Relaxed surfaces of PbPr6P4O20 (P-1)

Miller indices refer to the conventional cell with roughly a = 7.2 Å, b = 7.7 Å, c = 9.0 Å, alpha = 104.7°, beta = 96.0°, gamma = 111.1°. A slab's termination, or an adsorbate's site, needn't be the most stable one. Unless it was free, the lattice is the bulk crystal's, which may come from another functional.

A (-211) slab (80 O, 16 P, 4 Pb and 24 Pr atoms), relaxed in r2SCAN:
124
Lattice="10.1425 0 0 3.4862 12.7418 0 0 0 29.0199" pbc="T T F"
O 9.273 9.432 7.926
O 1.656 4.53 8.642
O 3.379 2.268 8.725
O 0.191 0.169 8.805
O 4.897 6.502 8.858
O 7.344 10.99 8.886
P 8.713 10.297 9.034
O 6.441 4.06 9.072
O 10.436 6.707 9.105
O 3.511 8.621 9.121
O 9.723 11.49 9.25
O 8.549 2.53 9.255
Pb 7.87 7.121 9.433
Pr 4.004 4.376 9.454
Pr 11.364 8.941 9.522
Pr 8.213 0.106 9.556
Pr 4.356 0.531 9.722
Pr 1.123 2.172 9.651
P 11.164 5.479 9.683
P 4.663 7.759 9.687
O 5.909 8.669 9.661
Pr 4.788 11.032 9.725
P 7.271 3.098 9.9
O 6.377 1.827 10.216
O 8.777 9.356 10.295
O 12.582 10.859 10.338
O 10.237 4.621 10.543
O 2.223 6.017 10.507
O 2.299 0.198 10.585
O 2.886 3.034 11.23
O 4.395 7.362 11.168
O 7.562 3.705 11.286
O 8.024 6.766 11.684
O 11.388 8.737 11.761
O 8.602 0.449 11.876
O 4.974 0.364 12.127
O 10.466 2.147 12.072
O 4.447 4.594 12.226
O 4.751 10.691 12.178
O 9.983 11.067 12.252
P 3.181 3.722 12.576
Pr 12.36 10.785 12.689
Pr 9.353 4.639 12.776
Pr 6.055 6.472 12.756
Pr 2.351 6.977 12.761
Pr 9.127 8.704 12.774
P 9.453 1.307 12.85
O 6.447 8.914 12.871
Pr 6.203 2.548 13.015
Pb 2.511 0.334 13.07
O 2.031 4.567 13.099
P 9.16 12.075 13.055
P 5.224 9.714 13.286
O 10.273 6.71 13.44
O 3.622 2.645 13.591
O 3.986 8.807 13.604
O 8.565 2.251 13.664
O 7.105 4.649 13.718
O 10.141 0.279 13.782
O 6.621 0.161 13.945
O 8.098 11.319 13.851
O 11.071 9.403 14.426
O 5.452 10.502 14.594
O 6.416 7.002 15.075
O 2.896 6.884 15.238
O 8.425 8.586 15.169
O 5.931 2.514 15.302
O 9.415 4.518 15.429
O 4.472 4.912 15.356
O 12.537 11.098 15.416
O 2.763 0.453 15.58
P 11.299 10.191 15.734
O 0.863 2.597 15.921
Pb 10.526 6.829 15.949
Pr 6.834 4.616 16.005
P 7.363 7.831 15.965
O 10.077 10.992 16.149
Pr 3.684 2.525 16.244
P 3.584 5.856 16.17
Pr 7.396 11.201 16.246
Pr 0.544 0.187 16.259
Pr 6.982 0.691 16.264
Pr 4.163 9.12 16.331
P 9.856 3.442 16.444
O 8.59 2.569 16.794
O 6.54 8.838 16.767
O 11.772 9.214 16.842
O 2.571 5.016 16.948
O 8.063 6.8 16.892
O 4.435 6.715 17.144
O 5.013 0.398 17.336
O 5.135 11.168 17.259
O 5.475 3.459 17.734
O 10.151 4.13 17.79
O 12.128 12.544 17.851
O 10.738 6.966 18.435
O 0.671 1.146 18.513
O 2.8 2.543 18.477
O 3.941 9.046 18.682
O 7.747 10.549 18.725
O 6.66 5.336 18.804
P 5.766 4.065 19.12
P 1.873 1.684 19.337
Pr 8.68 6.632 19.298
Pr 11.735 8.873 19.295
P 11.86 12.146 19.333
Pr 1.772 4.992 19.369
O 10.614 11.237 19.359
Pr 4.823 7.057 19.464
Pr 5.159 10.964 19.498
Pb 5.167 0.043 19.587
Pr 9.033 2.787 19.566
O 4.488 4.633 19.765
O 6.8 8.415 19.77
O 2.601 0.456 19.915
O 6.595 3.103 19.948
O 13.013 11.285 19.899
P 7.811 9.608 19.986
O 9.179 8.915 20.134
O 8.14 0.661 20.162
O 2.704 6.994 20.215
O 9.658 4.896 20.295
O 1.238 2.633 20.378
O 7.25 10.474 21.094

A (1-22) slab (80 O, 16 P, 4 Pb and 24 Pr atoms), relaxed in r2SCAN with the first 52 atoms held:
124
Lattice="10.1899 0 0 1.1603 13.5972 0 0 0 27.899" pbc="T T F"
O 3.863 12.234 11.675
O 3.789 2.68 11.784
O 8.309 12.746 11.845
Pr 9.807 2.843 12.004
O 5.51 7.369 11.98
O 9.162 7.564 12.033
P 3.929 4.168 12.22
Pr 6.17 11.528 12.209
P 4.201 8.101 12.268
Pr 2.165 10.83 12.323
Pb 6.206 1.762 12.382
Pr 1.218 6.292 12.442
P 9.371 9.021 12.497
P 9.643 12.954 12.545
Pr 7.402 5.594 12.555
O 4.41 9.558 12.732
Pr 2.605 0.682 12.761
O 8.062 9.753 12.785
O 5.263 4.375 12.92
O 8.623 0.844 12.981
O 9.71 4.888 13.09
O 2.783 4.544 13.158
O 4.676 0.018 13.336
O 3.31 7.408 13.313
O 10.183 9.028 13.834
O 9.746 12.139 13.851
O 2.415 12.662 14.048
O 0.817 2.176 14.065
O 7.69 3.796 14.586
O 6.324 11.186 14.563
O 8.217 6.66 14.741
O 1.291 6.316 14.809
O 2.377 10.36 14.918
O 5.737 6.829 14.979
O 2.938 1.451 15.114
Pr 8.395 10.523 15.138
O 6.59 1.646 15.167
Pr 3.598 5.61 15.343
P 1.629 2.184 15.402
P 2.517 11.848 15.354
Pr 9.783 4.912 15.457
Pb 4.794 9.442 15.516
Pr 8.835 0.374 15.576
P 6.799 3.103 15.631
P 7.071 7.036 15.679
Pr 5.99 13.274 15.689
O 1.838 3.64 15.866
O 5.49 3.835 15.919
Pr 1.193 8.361 15.895
O 7.211 8.524 16.115
O 3.851 12.055 16.054
O 8.298 12.567 16.224
O 5.093 10.813 7.742
O 4.397 0.764 8.315
O 1.567 2.15 8.397
O 4.073 8.635 8.446
O 10.108 9.954 8.447
O 5.375 4.509 8.565
O 2.136 5.07 8.561
O 6.474 8.656 8.618
O 9.706 5.069 8.655
P 5.273 9.635 8.689
O 7.952 13.287 8.77
O 1.665 13.521 8.853
Pr 1.792 8.894 9.108
Pr 3.627 3.13 9.167
Pr 7.561 3.834 9.186
P 5.584 0.464 9.271
P 0.652 1.394 9.338
Pb 8.591 7.708 9.341
Pr 3.992 12.357 9.317
P 0.859 5.289 9.366
Pr 10.046 11.952 9.353
O 9.462 2.043 9.588
Pr 5.039 6.591 9.556
O 6.011 1.881 9.806
O 0.848 6.788 9.886
O 2.147 10.942 9.917
O 7.237 6.031 10.13
O 5.251 10.284 10.1
O 6.026 13.287 10.426
O 0.922 4.456 10.685
O 1.355 1.362 10.755
O 3.822 4.983 10.917
O 3.28 8.078 11.002
O 7.739 3.578 11.422
O 10.258 9.704 11.427
O 10.797 12.59 11.607
O 1.363 12.212 16.292
O 0.742 1.5 16.472
O 3.261 7.626 16.477
O 7.72 3.126 16.897
O 7.178 6.221 16.982
O 9.646 9.842 17.144
O 10.078 6.748 17.214
O 6.134 11.515 17.473
O 5.749 0.92 17.799
O 3.763 5.173 17.769
O 8.853 0.262 17.982
O 10.152 4.416 18.013
O 4.989 9.323 18.093
Pr 5.961 4.613 18.343
O 1.538 9.161 18.311
P 10.141 5.916 18.533
Pr 2.115 12.849 18.546
Pb 2.409 3.497 18.558
P 10.348 9.81 18.561
P 5.416 10.74 18.628
Pr 8.168 12.444 18.582
Pr 3.439 7.37 18.713
Pr 7.374 8.074 18.732
Pr 9.208 2.31 18.791
O 10.495 11.28 19.046
O 4.209 11.515 19.129
P 5.728 1.569 19.21
O 1.294 6.135 19.244
O 4.526 2.548 19.281
O 8.864 6.134 19.338
O 5.625 6.696 19.334
O 0.892 1.25 19.452
O 6.927 2.569 19.453
O 9.433 9.054 19.502
O 6.603 10.44 19.584
O 5.907 0.391 20.157

A (-111) slab (60 O, 12 P, 3 Pb and 18 Pr atoms), relaxed in r2SCAN:
93
Lattice="8.4138 0 0 0.9005 10.8654 0 0 0 30.3139" pbc="T T F"
O 3.265 1.347 7.666
O 6.48 8.673 8.064
O 0.91 1.783 8.587
Pr 5.561 10.558 8.72
P 2.435 1.853 8.825
O 6.124 1.527 9.193
O 2.707 3.339 9.211
Pr 5.92 6.968 9.223
Pr 8.652 4.05 9.385
O 4.067 8.733 9.43
O 7.989 6.177 9.612
O 5.968 4.007 9.749
O 2.743 0.919 10.06
P 6.125 2.568 10.305
O 1.753 8.131 10.321
Pb 0.183 0.197 10.418
P 3.246 8.164 10.592
O 3.778 6.707 10.827
O 7.57 2.494 10.944
O 6.254 10.382 11.033
Pr 3.595 4.285 11.334
O 1.269 4.596 11.273
O 5.055 2.344 11.38
O 6.5 7.89 11.411
Pr 8.728 6.789 11.705
O 3.489 9.002 11.872
P 6.754 9.305 11.996
O 8.278 9.385 12.244
O 1.005 0.848 12.444
Pr 3.449 0.637 12.522
O 7.169 4.998 12.479
O 2.829 2.9 13.012
Pr 0.455 3.177 13.117
O 4.796 5.372 13.288
O 6.006 9.507 13.314
P 6.306 5.365 13.683
O 1.326 5.587 13.76
Pr 4.304 7.875 13.886
O 6.608 6.808 14.148
O 7.188 1.474 14.201
Pr 1.173 10.357 14.153
O 3.445 10.101 14.334
O 1.084 7.923 14.523
O 4.716 1.176 14.796
O 6.542 4.35 14.802
P 1.425 6.472 15.013
Pb 3.802 3.8 15.157
P 6.179 1.128 15.3
O 1.062 3.249 15.512
O 2.888 6.423 15.518
O 7.421 10.541 15.791
O 5.06 8.364 15.98
O 8.83 6.125 16.113
O 0.996 0.791 16.166
Pr 7.332 8.108 16.161
Pr 4.201 10.589 16.428
O 6.278 2.012 16.554
P 1.298 2.234 16.631
O 2.808 2.227 17.026
O 2.499 8.957 17
Pr 7.15 4.422 17.197
O 4.776 4.699 17.302
O 0.435 2.601 17.835
Pr 4.155 6.962 17.792
O 6.599 6.751 17.869
O 8.641 9.08 18.07
P 1.751 9.16 18.318
O 5.016 9.462 18.442
Pr 7.29 0.81 18.609
O 2.549 5.256 18.934
O 2.005 10.575 18.903
O 6.336 3.003 19.041
Pr 4.009 3.314 18.98
O 2.251 8.083 19.281
O 8.448 5.105 19.37
O 3.826 0.892 19.487
P 5.259 10.3 19.722
Pb 7.422 7.403 19.896
P 1.479 5.031 20.009
O 6.751 10.334 19.993
O 4.862 6.68 20.254
O 1.636 3.592 20.565
O 8.029 1.422 20.702
Pr 7.366 3.549 20.928
O 4.438 9.731 20.884
Pr 1.684 0.631 21.091
O 4.897 4.261 21.103
O 1.48 6.072 21.121
P 5.169 5.746 21.489
Pr 2.944 7.906 21.594
O 6.694 5.816 21.726
O 2.025 9.792 22.25
O 4.339 6.252 22.648

A (001) slab (80 O, 16 P, 4 Pb and 24 Pr atoms), relaxed in r2SCAN with the first 62 atoms held:
124
Lattice="7.6331 0 0 -2.5335 13.4093 0 0 0 32.5294" pbc="T T F"
Pr 6.248 3.242 12.223
Pr 1.165 9.947 12.223
O 1.029 1.029 12.672
O 3.578 7.734 12.672
O 4.539 4.799 13.248
O -0.291 5.02 13.181
O -0.544 11.503 13.248
O 2.259 11.724 13.181
Pr 3.378 0.113 13.551
O 2.253 3.832 13.643
Pr 5.928 6.817 13.551
O 4.803 10.537 13.643
O 4.336 2.423 13.859
O -0.747 9.127 13.859
O 1.74 6.685 13.963
O 4.289 13.389 13.963
P 0.353 0.98 14.082
P 3.708 3.825 14.108
P 2.903 7.684 14.082
P -1.375 10.529 14.108
O -0.255 2.36 14.407
O 2.295 9.064 14.407
O 1.441 0.556 15.066
O 3.991 7.261 15.066
Pr 0.637 4.678 15.446
Pr 3.187 11.383 15.446
O 3.782 4.164 15.589
O -0.943 6.468 15.638
O -1.301 10.869 15.589
O 1.606 13.172 15.638
Pb 5.318 1.887 16.265
Pb 0.235 8.591 16.265
O 6.497 4.01 16.891
O 1.772 6.313 16.941
O 1.414 10.715 16.891
O 4.321 13.018 16.941
Pr 4.916 5.799 17.083
Pr -0.167 12.504 17.083
O 1.562 3.217 17.463
O 4.112 9.922 17.463
O 3.259 1.413 18.123
O 5.809 8.118 18.123
P 2.651 2.793 18.448
P 1.845 6.653 18.421
P 5.2 9.498 18.448
P 4.395 13.358 18.421
O 3.814 3.793 18.566
O -1.269 10.498 18.566
O 6.301 1.35 18.671
O 1.217 8.055 18.671
O 3.3 6.646 18.886
O -1.783 13.35 18.886
Pr -0.374 3.661 18.979
Pr 2.175 10.365 18.979
O 5.844 5.458 19.349
O 1.014 5.679 19.281
O 0.761 12.163 19.349
O 3.564 12.384 19.281
O 1.975 2.744 19.857
O 4.525 9.449 19.857
Pr 4.389 0.531 20.307
Pr -0.694 7.236 20.307
Pb 0.153 0.234 7.891
O 3.481 9.649 8.083
O 0.785 2.225 8.434
O -0.548 11.489 8.408
O 4.764 4.625 8.482
Pr 1.95 10.986 8.779
Pr -0.51 4.22 8.899
O 3.786 1.085 9.231
O -1.248 7.874 9.413
O 3.318 13.106 9.386
O 0.667 6.265 9.557
O 1.094 8.805 9.786
O 6.015 2.183 9.856
P 4.318 4.963 9.903
Pr 4.223 8.655 9.865
P -0.879 11.681 9.885
P 5.102 0.955 9.963
P 0.108 7.635 10.034
O -1.586 13.093 10.029
O 3.574 6.292 10.07
Pr 1.925 1.963 10.434
O -1.848 10.671 10.507
O 3.397 3.892 10.568
O 5.664 5.002 10.702
O 0.44 11.723 10.677
O 2.981 10.455 10.804
O 0.523 3.698 10.873
O 4.923 0.725 11.496
O 0.059 7.536 11.604
Pr 1.692 5.532 11.848
Pr 4.167 12.12 11.86
Pr 3.861 4.946 20.682
Pr -1.147 11.767 20.67
O 5.494 2.941 20.926
O 0.63 9.753 21.033
O 2.573 0.023 21.726
O 5.03 6.78 21.656
O -0.111 5.476 21.827
O 2.58 12.164 21.853
O 2.157 6.586 21.961
O 4.868 13.216 22.022
Pr 3.628 8.514 22.095
P 5.445 2.843 22.496
O 1.979 4.185 22.46
O 4.606 10.794 22.501
P 1.236 5.515 22.627
P 0.451 9.522 22.566
P 3.899 12.206 22.645
O 4.46 1.673 22.744
Pr 1.33 1.823 22.664
O -0.461 8.294 22.674
O 4.887 4.212 22.973
O 6.802 2.604 23.117
O -0.298 10.781 23.143
O 1.768 9.393 23.298
Pr 6.064 6.257 23.63
Pr 1.07 12.901 23.751
O 0.79 5.853 24.047
O 4.768 8.253 24.095
O 3.568 12.399 24.121
O 2.072 0.829 24.447
Pb 5.4 10.244 24.638

A (010) slab (60 O, 12 P, 3 Pb and 18 Pr atoms), relaxed in r2SCAN with the first 39 atoms held:
93
Lattice="7.1731 0 0 0.9405 8.9455 0 0 0 37.5022" pbc="T T F"
O 1.018 5.88 14.547
O 7.845 8.903 14.612
P 5.699 0.91 14.748
O 1.838 2.122 15.352
O 4.368 4.659 15.383
P 7.681 5.871 15.987
O 6.475 6.823 16.123
O 5.189 0.901 16.188
O 7.337 4.45 16.407
O 2.133 0.027 16.636
P 1.847 1.558 16.772
Pr 4.094 6.72 16.769
O 1.595 6.452 16.937
Pr 5.405 3.184 17.335
O 0.499 1.677 17.504
O 2.921 2.202 17.673
Pr 7.322 8.477 17.838
O 4.15 5.005 18.224
O 5.272 7.692 18.512
Pb 1.747 4.521 18.751
O 5.394 1.349 18.99
O 6.516 4.036 19.278
Pr 3.344 0.565 19.665
O 7.745 6.839 19.829
O 2.994 7.364 19.998
Pr 5.261 5.857 20.168
O 1.899 2.59 20.565
Pr 6.572 2.322 20.733
P 1.646 7.483 20.73
O 0.419 0.069 20.866
O 3.329 4.591 21.095
O 5.478 8.141 21.314
O 4.191 2.218 21.38
P 2.986 3.171 21.515
O 6.298 4.382 22.119
O 1.655 6.92 22.15
P 4.967 8.131 22.754
O 2.821 0.138 22.89
O 2.475 3.161 22.955
O 3.628 3.696 7.675
P 3.124 3.773 9.048
O 6.145 7.179 8.962
O 1.965 4.827 9.315
O 2.655 2.436 9.706
Pr 6.706 4.903 9.925
O 3.988 8.286 9.988
O 4.271 4.293 10.069
P 5.465 7.866 10.128
Pr 0.992 1.002 10.616
O 5.427 0.019 10.767
O 6.794 2.847 11.109
Pr 2.923 6.148 11.142
O 5.381 6.703 11.224
Pb 4.523 2.318 11.64
O 0.777 5.465 11.745
O 1.885 8.071 12.105
O 1.926 1.772 12.51
O 3.31 4.579 13.038
Pr 6.934 7.244 12.967
O 5.774 4.999 13.323
Pr 0.742 3.632 13.363
O 4.6 0.332 13.807
Pr 2.111 0.065 13.973
P 4.395 5.193 13.96
O 4.127 6.74 14.062
O 6.073 2.323 14.315
O 4.593 6.718 23.188
O 6.54 2.301 23.44
Pr 0.442 0.031 23.529
P 6.272 3.849 23.542
O 6.067 8.71 23.695
Pr 2.751 5.409 24.139
O 4.892 4.042 24.179
Pr 3.732 1.798 24.536
O 7.356 4.463 24.464
O 1.567 7.269 24.992
O 1.609 0.971 25.397
O 2.716 3.577 25.757
Pb 6.143 6.723 25.862
O 5.285 2.339 26.279
Pr 0.57 2.894 26.36
O 3.872 6.195 26.394
O 4.299 0.077 26.735
Pr 2.501 8.039 26.886
P 5.201 1.175 27.374
O 6.395 4.748 27.433
O 6.679 0.755 27.514
Pr 3.96 4.138 27.577
O 0.838 6.605 27.797
O 1.529 4.214 28.187
O 4.522 1.862 28.54
P 7.543 5.269 28.454
O 7.038 5.345 29.828

A (1-22) slab (120 O, 24 P, 6 Pb and 36 Pr atoms), relaxed in r2SCAN with the first 62 atoms held:
186
Lattice="10.1899 0 0 1.1603 13.5972 0 0 0 34.1669" pbc="T T F"
O 2.415 12.662 14.048
O 0.817 2.176 14.065
O 7.69 3.796 14.586
O 6.324 11.186 14.563
O 8.217 6.66 14.741
O 1.291 6.316 14.809
O 2.377 10.36 14.918
O 5.737 6.829 14.979
O 2.938 1.451 15.114
Pr 8.395 10.523 15.138
O 6.59 1.646 15.167
Pr 3.598 5.61 15.343
P 1.629 2.184 15.402
P 2.517 11.848 15.354
Pr 9.783 4.912 15.457
Pb 4.794 9.442 15.516
Pr 8.835 0.374 15.576
P 6.799 3.103 15.631
P 7.071 7.036 15.679
Pr 5.99 13.274 15.689
O 1.838 3.64 15.866
O 5.49 3.835 15.919
Pr 1.193 8.361 15.895
O 7.211 8.524 16.115
O 3.851 12.055 16.054
O 8.298 12.567 16.224
O 1.372 12.224 16.292
O 0.738 1.491 16.447
O 3.264 7.698 16.47
O 7.611 3.111 16.968
O 7.174 6.222 16.985
O 10.033 6.744 17.182
O 9.595 9.855 17.199
O 3.752 5.268 17.697
O 6.278 11.476 17.72
O 8.908 0.399 17.943
O 5.645 0.743 17.875
O 3.165 0.911 18.113
O 9.995 4.442 18.052
O 1.526 9.131 18.248
Pr 5.823 4.605 18.272
O 5.179 9.326 18.301
P 10.135 5.93 18.488
P 10.407 9.863 18.536
Pr 2.186 13.29 18.477
Pr 8.371 12.592 18.591
Pb 2.222 3.524 18.65
Pr 7.424 8.054 18.71
P 4.499 1.119 18.813
Pr 3.418 7.356 18.823
P 5.387 10.783 18.765
Pr 8.811 2.444 19.029
O 10.616 11.32 18.999
O 4.078 11.515 19.052
O 4.639 2.607 19.249
O 1.279 6.138 19.188
O 8.989 6.306 19.426
O 5.726 6.65 19.358
O 0.692 1.78 19.603
O 9.516 9.17 19.581
O 4.601 0.304 20.119
O 6.199 10.791 20.102
O 4.897 10.683 7.813
O 1.47 2.215 8.319
O 4.333 0.784 8.37
O 9.999 10.132 8.451
O 5.328 4.383 8.57
O 2.105 5.071 8.553
O 6.299 8.553 8.644
O 9.664 5.052 8.684
O 3.887 8.574 8.728
O 7.91 13.33 8.673
P 5.124 9.553 8.809
O 1.667 13.551 8.828
Pr 3.526 3.08 9.194
Pr 7.521 3.77 9.232
Pr 1.559 8.988 9.201
P 5.561 0.458 9.275
P 0.645 1.419 9.305
Pr 3.957 12.356 9.32
P 0.831 5.281 9.367
Pb 8.461 7.631 9.369
Pr 9.968 12.088 9.411
Pr 4.94 6.475 9.459
O 9.446 2.018 9.639
O 6.003 1.844 9.858
O 0.822 6.768 9.902
O 2.125 11.022 9.915
O 7.14 5.997 10.135
O 5.219 10.262 10.182
O 6.061 13.216 10.41
O 1.446 1.412 10.675
O 0.921 4.438 10.68
O 3.705 5.023 10.94
O 10.233 9.723 11.347
O 2.755 8.416 11.444
O 7.746 3.6 11.466
O 3.809 2.697 11.743
O 5.16 7.458 11.675
O 3.904 12.253 11.694
O 8.452 12.65 11.691
O 10.922 12.679 11.655
O 9.022 7.603 11.909
Pr 9.84 2.87 12.009
P 3.877 4.184 12.224
Pr 6.147 11.479 12.199
Pr 2.206 10.821 12.283
Pb 6.161 1.723 12.419
Pr 1.252 6.313 12.423
P 4.001 8.165 12.372
P 9.345 9.04 12.41
P 9.695 12.954 12.531
Pr 7.369 5.62 12.593
O 8.055 9.813 12.702
Pr 2.601 0.687 12.754
O 5.204 4.451 12.927
O 4.418 9.551 12.927
O 8.568 0.847 12.984
O 9.676 4.937 13.078
O 2.71 4.474 13.17
O 4.708 0.03 13.341
O 3.395 7.302 13.489
O 10.164 8.97 13.736
O 9.749 12.122 13.829
O 7.457 0.844 20.338
O 7.042 3.997 20.431
O 3.622 5.664 20.678
O 2.308 12.936 20.826
O 4.307 8.493 20.997
O 7.53 8.029 21.089
O 2.599 3.415 21.24
O 1.812 8.516 21.24
O 8.638 12.119 21.183
Pr 4.415 12.279 21.413
O 9.151 3.153 21.465
P 7.511 0.012 21.636
Pr 9.837 7.346 21.574
Pr 5.764 6.654 21.744
Pb 11.045 11.243 21.748
P 7.861 3.927 21.757
P 3.015 4.801 21.795
Pr 4.811 2.145 21.884
P 3.139 8.782 21.943
Pr 0.869 1.487 21.968
Pr 7.366 10.097 22.158
O 8.184 5.364 22.258
O 3.207 10.269 22.424
O 6.284 0.287 22.512
O 8.754 0.316 22.476
O 3.113 0.714 22.473
O 1.856 5.508 22.492
O 4.262 4.55 22.723
O 9.46 9.366 22.701
O 6.974 3.244 22.82
O 3.311 7.943 23.227
O 6.095 8.529 23.487
O 5.57 11.554 23.492
O 2.116 13.347 23.757
O 1.797 2.704 23.985
O 10.067 6.969 24.031
O 4.891 1.945 24.252
O 6.194 6.198 24.265
O 1.013 11.122 24.309
O 7.76 10.948 24.528
Pr 2.076 6.491 24.707
Pr 3.059 0.61 24.847
Pr 7.238 0.878 24.756
Pb 8.745 5.335 24.798
P 6.186 7.685 24.8
Pr 9.685 9.196 24.935
P 6.372 11.547 24.862
P 1.455 12.508 24.892
Pr 5.457 3.978 24.966
Pr 3.49 9.886 24.973
O 6.51 13.012 25.339
P 1.892 3.413 25.358
O 3.129 4.392 25.439
O 0.717 4.413 25.523
O 7.542 7.914 25.483
O 10.456 13.233 25.494
O 4.911 7.895 25.614
O 1.688 8.583 25.597
O 7.207 2.834 25.716
O 5.546 10.751 25.848
O 2.683 12.182 25.797
O 2.119 2.284 26.354

A (-111) slab (100 O, 20 P, 5 Pb and 30 Pr atoms), relaxed in r2SCAN with the first 61 atoms held:
155
Lattice="8.4138 0 0 0.9005 10.8654 0 0 0 39.8135" pbc="T T F"
P 6.137 1.109 15.288
O 1.059 3.177 15.461
O 2.935 6.454 15.501
O 7.406 10.519 15.725
O 5.076 8.398 15.968
O 8.887 6.103 16.118
O 1.011 0.733 16.152
Pr 7.363 8.083 16.167
Pr 4.184 10.534 16.464
O 6.23 1.973 16.558
P 1.285 2.186 16.592
O 2.782 2.207 17.018
Pr 7.163 4.437 17.264
O 4.782 4.698 17.283
O 2.593 8.855 17.28
O 0.4 2.544 17.784
O 6.624 6.7 17.78
Pr 4.243 6.962 17.8
O 8.625 9.191 18.046
P 1.708 9.213 18.472
O 5.176 9.426 18.506
Pr 7.223 0.864 18.6
Pr 4.044 3.316 18.897
O 2.52 5.296 18.946
O 1.982 10.666 18.911
O 6.331 3.001 19.096
O 4.001 0.879 19.339
O 8.472 4.945 19.562
O 1.934 8.222 19.603
P 5.27 10.289 19.775
Pb 7.604 7.599 19.907
P 1.525 4.909 20.038
O 4.861 6.976 20.21
O 6.737 10.254 20.251
O 1.894 3.453 20.475
O 7.978 1.332 20.718
Pr 1.851 1.017 20.917
O 4.813 4.532 20.902
O 4.275 9.902 20.868
Pr 7.086 3.469 21.214
O 1.619 5.772 21.308
P 5.087 5.985 21.341
O 6.584 6.007 21.768
O 5.495 1.789 22.029
Pr 2.552 8.236 22.014
O 8.585 8.498 22.033
O 4.202 6.344 22.534
O 2.013 10.5 22.53
Pr 8.046 10.762 22.549
O 3.113 2.126 22.795
P 4.61 2.147 23.222
O 8.078 2.36 23.256
Pr 2.611 4.664 23.35
Pr 7.846 7.115 23.646
O 4.884 3.6 23.661
O 6.322 9.095 23.696
O 1.719 6.8 23.845
O 7.803 4.679 24.088
O 3.86 8.744 24.312
O 4.836 1.156 24.353
P 8.172 3.224 24.525
O 3.255 1.356 7.655
O 6.464 8.67 8.048
O 0.901 1.791 8.576
Pr 5.547 10.56 8.701
P 2.427 1.858 8.816
O 6.106 1.538 9.171
O 2.699 3.342 9.208
Pr 5.904 6.968 9.212
Pr 8.643 4.053 9.376
O 4.053 8.735 9.422
O 7.972 6.178 9.609
O 5.952 4.014 9.744
O 2.73 0.918 10.047
P 6.109 2.571 10.289
O 1.745 8.125 10.32
Pb 0.177 0.204 10.397
P 3.237 8.168 10.589
O 3.777 6.713 10.83
O 7.556 2.493 10.925
O 6.254 10.385 11.002
Pr 3.59 4.292 11.328
O 1.26 4.599 11.264
O 5.041 2.341 11.366
O 6.48 7.892 11.398
Pr 8.711 6.788 11.699
O 3.477 9.012 11.865
P 6.741 9.31 11.972
O 8.265 9.377 12.227
O 0.995 0.857 12.428
Pr 3.437 0.632 12.522
O 7.177 4.987 12.5
O 2.827 2.906 13.001
Pr 0.442 3.178 13.1
O 4.807 5.364 13.3
O 5.988 9.531 13.282
P 6.316 5.367 13.704
O 1.36 5.621 13.748
Pr 4.317 7.883 13.871
O 6.622 6.821 14.134
Pr 1.144 10.367 14.126
O 7.145 1.492 14.196
O 3.42 10.082 14.351
O 1.099 7.946 14.569
O 4.671 1.164 14.792
O 6.554 4.376 14.84
P 1.465 6.485 15.018
Pb 3.8 3.78 15.121
Pb 2.095 0.552 24.693
P 5.33 8.713 24.795
O 1.224 3.169 25.022
O 8.655 10.823 24.973
O 5.696 7.252 25.244
O 3.375 5.116 25.463
O 7.163 2.84 25.618
Pr 5.651 4.832 25.688
O 8.587 8.378 25.68
Pr 2.478 7.315 25.942
O 5.435 9.577 26.065
P 8.893 9.831 26.109
O 0.807 5.667 26.531
O 1.988 9.834 26.514
Pr 5.453 1.155 26.714
O 3.068 1.427 26.813
Pr 2.458 3.701 27.291
O 8.032 10.211 27.313
O 4.9 3.476 27.385
O 6.943 5.821 27.586
P 8.467 5.888 27.842
O 3.318 6.186 27.949
Pr 6.498 8.41 28.114
O 0.854 1.992 28.448
O 8.729 7.306 28.415
Pr 2.304 0.041 28.485
O 5.535 10.599 28.55
O 0.541 4.813 28.812
O 6.752 1.839 28.889
O 3.018 8.485 28.983
P 3.558 7.03 29.225
Pb 5.718 4.129 29.417
P 8.2 1.762 29.524
O 5.05 7.074 29.494
O 3.164 3.415 29.766
O 8.356 0.318 30.069
O 7.237 9.02 30.205
Pr 5.666 0.28 30.437
O 2.742 6.463 30.392
O 3.195 0.991 30.606
O 8.203 2.795 30.642
Pr 0.891 8.23 30.602
P 3.468 2.475 30.997
Pr 1.248 4.638 31.113
O 4.993 2.542 31.238
O 8.745 6.528 31.765
O 2.639 2.977 32.159
